Relaxed structures: I41/amd Sn(100) on Pnma HfSi(110)

9 cells of Sn(100) on 4 of HfSi(110), with [001] along [1-11]; the film is strained by +1.5% and −3.9% in the plane and +1.1% along its normal. The learned potential PET-MAD placed the film on the substrate, for up to three pairs of terminations. DFT then relaxed up to 6 Å on each side of the interface, with the rest of the substrate held and the rest of the film rigid, and the same atoms of each slab alone.

The interface (Hf56Si56Sn72), relaxed in r2SCAN+rVV10:
184
Lattice="5.2181 7.8175 0 -15.6543 7.8175 0 0 0 35.84" pbc="T T F"
Si -9.777 5.686 6.92
Si -4.559 5.686 6.92
Si 0.659 5.686 6.92
Si -9.777 13.504 6.92
Hf -7.182 4.976 7.564
Hf -1.964 4.975 7.564
Hf 3.254 4.976 7.564
Hf -7.182 12.793 7.564
Hf -13.664 7.872 8.053
Hf -8.445 7.872 8.053
Hf -3.227 7.872 8.053
Hf 1.991 7.871 8.053
Si -11.091 7.2 8.178
Si -5.873 7.2 8.178
Si -0.655 7.2 8.178
Si 4.563 7.2 8.178
Si -3.266 2.686 8.469
Si -13.702 10.503 8.469
Si -8.484 10.503 8.469
Si -3.266 10.503 8.469
Hf -0.628 1.875 9.135
Hf -11.065 9.693 9.135
Hf -5.846 9.693 9.135
Hf -0.628 9.693 9.135
Hf -4.585 4.86 9.554
Hf 0.633 4.86 9.554
Hf -9.803 12.678 9.554
Hf -4.585 12.678 9.554
Si -7.121 4.039 10.004
Si -1.903 4.039 10.004
Si -12.339 11.857 10.004
Si -7.121 11.857 10.004
Si -9.754 7.442 10.294
Si -4.536 7.442 10.294
Si 0.682 7.442 10.294
Si -9.754 15.26 10.294
Hf -12.407 6.635 10.69
Hf -7.189 6.635 10.69
Hf -1.971 6.635 10.69
Hf 3.247 6.635 10.69
Hf -3.254 1.832 11.177
Hf -13.691 9.65 11.177
Hf -8.473 9.65 11.177
Hf -3.254 9.65 11.177
Si -0.721 1.013 11.651
Si -11.157 8.831 11.651
Si -5.939 8.831 11.651
Si -0.721 8.831 11.651
Si -8.547 4.419 11.912
Si -3.329 4.419 11.912
Si 1.889 4.419 11.912
Si -8.547 12.236 11.912
Hf -5.872 3.598 12.342
Hf -0.654 3.598 12.342
Hf -11.09 11.415 12.342
Hf -5.872 11.415 12.342
Hf -9.771 6.627 12.846
Hf 0.664 6.625 12.85
Hf -4.544 6.621 12.864
Hf -9.76 14.444 12.862
Si -7.086 5.815 13.267
Si -1.88 5.812 13.282
Si 3.351 5.82 13.262
Si -7.096 13.636 13.279
Si -9.697 9.226 13.548
Si 0.743 9.227 13.533
Si 0.743 1.406 13.56
Si -4.478 9.211 13.557
Hf -12.382 8.403 14.018
Hf -7.161 8.395 14.005
Hf -1.947 8.394 14.017
Hf 3.28 8.404 14
Hf -3.241 3.611 14.503
Hf 1.974 3.62 14.499
Hf -8.461 11.434 14.502
Hf -3.248 11.425 14.496
Si -0.692 2.792 14.941
Si -11.126 10.624 14.926
Si -5.915 10.598 14.925
Si -0.687 10.617 14.917
Si -8.517 6.223 15.181
Si -3.3 6.199 15.245
Si 1.935 6.229 15.189
Si -8.512 14.031 15.238
Hf -5.853 5.399 15.632
Hf -0.616 5.39 15.633
Hf -11.057 13.234 15.612
Hf -5.841 13.194 15.63
Hf 0.695 8.404 16.043
Hf -14.972 8.408 16.12
Hf -9.731 8.412 16.086
Hf -4.555 8.379 16.122
Si -12.251 7.578 16.647
Si -7.1 7.56 16.687
Si -1.835 7.554 16.651
Si 3.36 7.594 16.673
Si -4.533 3.122 16.907
Si 0.703 3.133 16.934
Si -4.528 10.904 16.91
Si -9.759 10.966 16.909
Hf -1.958 10.203 17.231
Hf -1.957 2.385 17.292
Hf -12.379 10.246 17.276
Hf -7.196 10.176 17.253
Hf -8.548 5.38 17.664
Hf 1.924 5.446 17.696
Hf -3.245 5.319 17.796
Hf -8.452 13.153 17.783
Si -5.966 4.618 18.22
Si -0.669 4.632 18.241
Si -5.908 12.404 18.219
Si -11.148 12.478 18.196
Sn -13.712 8.118 18.932
Sn 0.741 8.195 18.923
Sn -3.288 8.105 18.98
Sn -9.524 8.263 19.015
Sn -5.996 8.85 19.809
Sn -0.582 1.379 19.942
Sn -3.189 2.866 20.041
Sn -8.218 10.916 20.019
Sn -4.001 11.337 19.978
Sn 1.356 3.759 20.067
Sn -1.074 10.265 20.113
Sn -7.517 6.281 20.225
Sn -11.584 6.426 20.166
Sn 3.042 6.635 20.187
Sn -11.495 10.251 20.232
Sn -1.256 6.374 20.406
Sn -9.855 13.462 20.441
Sn -4.629 5.484 20.462
Sn -3.258 2.21 22.944
Sn -6.041 8.536 22.907
Sn -12.509 9.227 22.891
Sn -0.455 1.272 22.969
Sn 1.279 3.84 23.042
Sn -1.583 4.808 22.99
Sn -7.835 5.927 23.044
Sn -3.288 7.338 22.957
Sn 0.222 7.46 23.025
Sn -1.65 9.875 22.961
Sn -7.945 10.864 22.967
Sn -4.36 11.099 22.98
Sn -10.814 11.84 22.991
Sn -6.241 13.451 22.982
Sn 2.987 6.417 23.062
Sn -9.632 8.315 23.074
Sn -9.016 14.579 23.06
Sn -5.145 4.569 23.207
Sn -3.526 1.817 25.975
Sn -0.04 1.91 25.98
Sn -1.787 4.423 25.975
Sn 1.699 4.516 25.98
Sn -8.164 5.292 25.975
Sn -4.678 5.384 25.98
Sn -11.056 6.253 25.98
Sn -0.047 7.029 25.975
Sn 3.439 7.122 25.98
Sn -6.425 7.897 25.975
Sn -2.939 7.99 25.98
Sn -12.803 8.766 25.975
Sn -9.316 8.859 25.98
Sn -4.686 10.503 25.975
Sn -1.199 10.596 25.98
Sn -11.063 11.372 25.975
Sn -7.577 11.465 25.98
Sn -9.324 13.978 25.975
Sn -0.297 1.448 28.941
Sn -3.293 2.278 28.933
Sn 1.442 4.053 28.941
Sn -4.936 4.922 28.941
Sn -1.554 4.884 28.933
Sn -11.313 5.791 28.941
Sn -7.931 5.752 28.933
Sn 3.181 6.659 28.941
Sn -3.196 7.528 28.941
Sn 0.186 7.489 28.933
Sn -9.574 8.396 28.941
Sn -6.192 8.358 28.933
Sn -12.57 9.227 28.933
Sn -1.457 10.134 28.941
Sn -7.835 11.002 28.941
Sn -4.453 10.964 28.933
Sn -10.831 11.833 28.933
Sn -9.091 14.438 28.933

The strained slab of I41/amd Sn(100) alone (Sn72), relaxed in r2SCAN+rVV10:
72
Lattice="5.2181 7.8175 0 -15.6543 7.8175 0 0 0 22.4" pbc="T T F"
Sn 0.065 2.03 6.902
Sn -1.942 4.205 6.9
Sn 1.805 4.635 6.901
Sn -8.324 5.067 6.902
Sn -4.576 5.498 6.899
Sn -10.951 6.371 6.902
Sn -0.203 6.811 6.9
Sn 3.544 7.241 6.901
Sn -6.584 7.673 6.903
Sn -2.837 8.104 6.899
Sn -12.964 8.541 6.904
Sn -9.211 8.977 6.901
Sn 1.536 9.417 6.899
Sn -4.845 10.278 6.903
Sn -1.097 10.71 6.899
Sn -11.224 11.147 6.905
Sn -7.472 11.582 6.901
Sn -9.485 13.753 6.904
Sn -0.417 1.272 9.711
Sn -3.196 2.363 9.709
Sn 1.323 3.877 9.711
Sn -5.051 4.748 9.711
Sn -1.457 4.968 9.709
Sn -7.831 5.839 9.709
Sn 3.062 6.483 9.711
Sn -3.312 7.354 9.711
Sn 0.282 7.574 9.709
Sn -9.694 8.217 9.711
Sn -6.092 8.445 9.709
Sn -12.468 9.318 9.709
Sn -1.573 9.96 9.712
Sn -7.954 10.823 9.711
Sn -4.352 11.051 9.709
Sn -10.729 11.924 9.709
Sn -6.215 13.429 9.711
Sn -8.989 14.53 9.709
Sn -0.059 1.861 12.68
Sn -1.806 4.375 12.675
Sn 1.68 4.467 12.68
Sn -8.184 5.243 12.675
Sn -4.698 5.336 12.68
Sn -11.075 6.205 12.68
Sn -0.067 6.98 12.675
Sn 3.419 7.073 12.68
Sn -6.445 7.849 12.675
Sn -2.958 7.942 12.68
Sn -12.822 8.718 12.675
Sn -9.336 8.81 12.68
Sn 1.672 9.586 12.675
Sn -4.705 10.455 12.675
Sn -1.219 10.547 12.68
Sn -11.083 11.323 12.675
Sn -7.597 11.416 12.68
Sn -9.344 13.929 12.675
Sn -0.317 1.399 15.641
Sn -3.313 2.229 15.633
Sn 1.422 4.005 15.641
Sn -1.573 4.835 15.633
Sn -4.955 4.874 15.641
Sn -11.333 5.742 15.641
Sn -7.951 5.704 15.633
Sn 3.162 6.611 15.641
Sn 0.166 7.441 15.633
Sn -3.216 7.479 15.641
Sn -9.594 8.348 15.641
Sn -6.212 8.31 15.633
Sn -12.589 9.178 15.633
Sn -1.477 10.085 15.641
Sn -4.472 10.915 15.633
Sn -7.854 10.954 15.641
Sn -10.85 11.784 15.633
Sn -9.111 14.39 15.633

The interface (Hf56Si56Sn72), relaxed in r2SCAN+rVV10:
184
Lattice="5.2181 7.8175 0 -15.6543 7.8175 0 0 0 34.56" pbc="T T F"
Hf -4.66 3.127 6.504
Hf 0.558 3.127 6.504
Hf -9.878 10.945 6.504
Hf -4.66 10.945 6.504
Si -2.06 2.282 6.61
Si -12.496 10.099 6.61
Si -7.278 10.099 6.61
Si -2.06 10.099 6.61
Si -9.729 5.711 6.852
Si -4.511 5.711 6.852
Si 0.707 5.711 6.852
Si -9.729 13.528 6.852
Hf -7.203 4.872 7.502
Hf -1.985 4.872 7.502
Hf 3.233 4.871 7.502
Hf -7.203 12.689 7.502
Hf -13.71 7.909 7.928
Hf -8.492 7.909 7.928
Hf -3.274 7.909 7.928
Hf 1.944 7.909 7.928
Si -11.138 7.13 8.174
Si -5.92 7.13 8.174
Si -0.702 7.13 8.174
Si 4.516 7.13 8.174
Si -3.301 2.651 8.655
Si -13.738 10.468 8.655
Si -8.52 10.468 8.655
Si -3.302 10.468 8.655
Hf -0.644 1.857 9.051
Hf -11.08 9.675 9.051
Hf -5.862 9.675 9.051
Hf -0.644 9.675 9.051
Hf -4.59 4.856 9.527
Hf 0.629 4.856 9.527
Hf -9.808 12.674 9.527
Hf -4.59 12.674 9.527
Si -7.115 4.045 10.012
Si -1.896 4.045 10.012
Si -12.333 11.863 10.012
Si -7.115 11.863 10.012
Si -9.751 7.429 10.238
Si -4.533 7.429 10.238
Si 0.685 7.429 10.238
Si -9.751 15.247 10.238
Hf -12.41 6.631 10.661
Hf -7.192 6.631 10.661
Hf -1.974 6.631 10.661
Hf 3.244 6.631 10.661
Hf -3.262 1.8 11.189
Hf -13.698 9.617 11.189
Hf -8.48 9.617 11.189
Hf -3.262 9.617 11.189
Si -0.726 1 11.604
Si -11.163 8.818 11.604
Si -5.945 8.818 11.604
Si -0.726 8.818 11.604
Si -8.571 4.417 11.895
Si -3.352 4.42 11.892
Si 1.864 4.415 11.891
Si -8.573 12.236 11.897
Hf -5.885 3.605 12.344
Hf -0.666 3.594 12.343
Hf -11.103 11.416 12.339
Hf -5.883 11.417 12.342
Hf -9.779 6.619 12.831
Hf -4.56 6.625 12.836
Hf 0.647 6.631 12.796
Hf -9.784 14.439 12.844
Si 3.313 5.814 13.244
Si -7.129 5.823 13.261
Si -1.903 5.827 13.25
Si -7.127 13.637 13.264
Si -9.739 9.202 13.528
Si -4.507 9.204 13.545
Si 0.699 9.223 13.525
Si 0.699 1.39 13.55
Hf -12.412 8.407 13.953
Hf -7.192 8.404 13.961
Hf -1.96 8.411 13.958
Hf 3.243 8.395 13.953
Hf -3.265 3.608 14.458
Hf 1.952 3.608 14.463
Hf -8.473 11.403 14.457
Hf -3.253 11.417 14.464
Si -0.741 2.79 14.909
Si -11.158 10.605 14.91
Si -5.924 10.609 14.9
Si -0.716 10.619 14.93
Si 1.877 6.205 15.184
Si -8.53 6.139 15.304
Si -3.269 6.171 15.276
Si -8.533 13.953 15.298
Hf -5.84 5.398 15.57
Hf -0.641 5.403 15.582
Hf -11.119 13.197 15.623
Hf -5.894 13.2 15.622
Hf -15.022 8.404 16.101
Hf -9.806 8.416 16.061
Hf -4.564 8.433 16.103
Hf 0.642 8.455 16.061
Si -12.373 7.637 16.538
Si -7.128 7.552 16.598
Si -1.891 7.631 16.595
Si 3.284 7.583 16.575
Si -4.534 3.303 16.845
Si 0.648 3.257 16.809
Si -9.772 11.086 16.816
Si -4.542 11.142 16.854
Hf -1.953 2.287 17.239
Hf -7.186 10.134 17.167
Hf -12.398 10.2 17.263
Hf -1.961 10.185 17.27
Sn 2.51 5.245 18.063
Sn -4.467 6.286 18.408
Sn -9.84 13.764 18.357
Sn -10.574 6.757 18.538
Sn -0.263 6.337 18.563
Sn 0.985 9.056 19.076
Sn -9.371 9.493 19.141
Sn -7.339 12.392 19.124
Sn -8.685 4.447 19.232
Sn -5.098 9.595 19.183
Sn -2.542 4.249 19.32
Sn -7.136 7.123 19.307
Sn -13.327 8.204 19.322
Sn 0.423 2.721 19.385
Sn 3.997 8.032 19.413
Sn -5.839 3.741 19.546
Sn -2.455 8.36 19.669
Sn -11.433 11.406 19.92
Sn -6.794 12.889 22.022
Sn -3.779 6.971 22.133
Sn -10.271 7.687 22.051
Sn 0.83 8.528 22.076
Sn -2.695 3.455 22.156
Sn 0.854 3.618 22.201
Sn 2.615 6.053 22.188
Sn -13.81 7.516 22.177
Sn -5.608 9.367 22.206
Sn -8.494 10.292 22.25
Sn -3.934 11.976 22.154
Sn -10.245 12.816 22.246
Sn -0.879 0.965 22.255
Sn -5.498 4.509 22.311
Sn -0.944 6.056 22.266
Sn -7.429 6.802 22.276
Sn -1.956 9.7 22.291
Sn -12.146 10.035 22.373
Sn 0.506 2.907 25.165
Sn -5.872 3.775 25.165
Sn -2.385 3.868 25.17
Sn -8.763 4.737 25.17
Sn 2.245 5.512 25.165
Sn -4.132 6.381 25.165
Sn -0.646 6.474 25.17
Sn -10.51 7.25 25.165
Sn -7.024 7.342 25.17
Sn 3.985 8.118 25.165
Sn -13.401 8.211 25.17
Sn -2.393 8.987 25.165
Sn 1.093 9.08 25.17
Sn -8.771 9.855 25.165
Sn -5.284 9.948 25.17
Sn -11.662 10.817 25.17
Sn -7.031 12.461 25.165
Sn -9.923 13.423 25.17
Sn -1.001 0.761 28.123
Sn -2.643 3.406 28.13
Sn 0.739 3.367 28.123
Sn -5.639 4.236 28.123
Sn -0.904 6.011 28.13
Sn 2.478 5.973 28.123
Sn -3.9 6.842 28.123
Sn -7.281 6.88 28.13
Sn -13.659 7.749 28.13
Sn -10.277 7.71 28.123
Sn 0.836 8.617 28.13
Sn -2.16 9.448 28.123
Sn -5.542 9.486 28.13
Sn -8.538 10.316 28.123
Sn -11.92 10.355 28.13
Sn -3.803 12.092 28.13
Sn -6.798 12.922 28.123
Sn -10.18 12.96 28.13
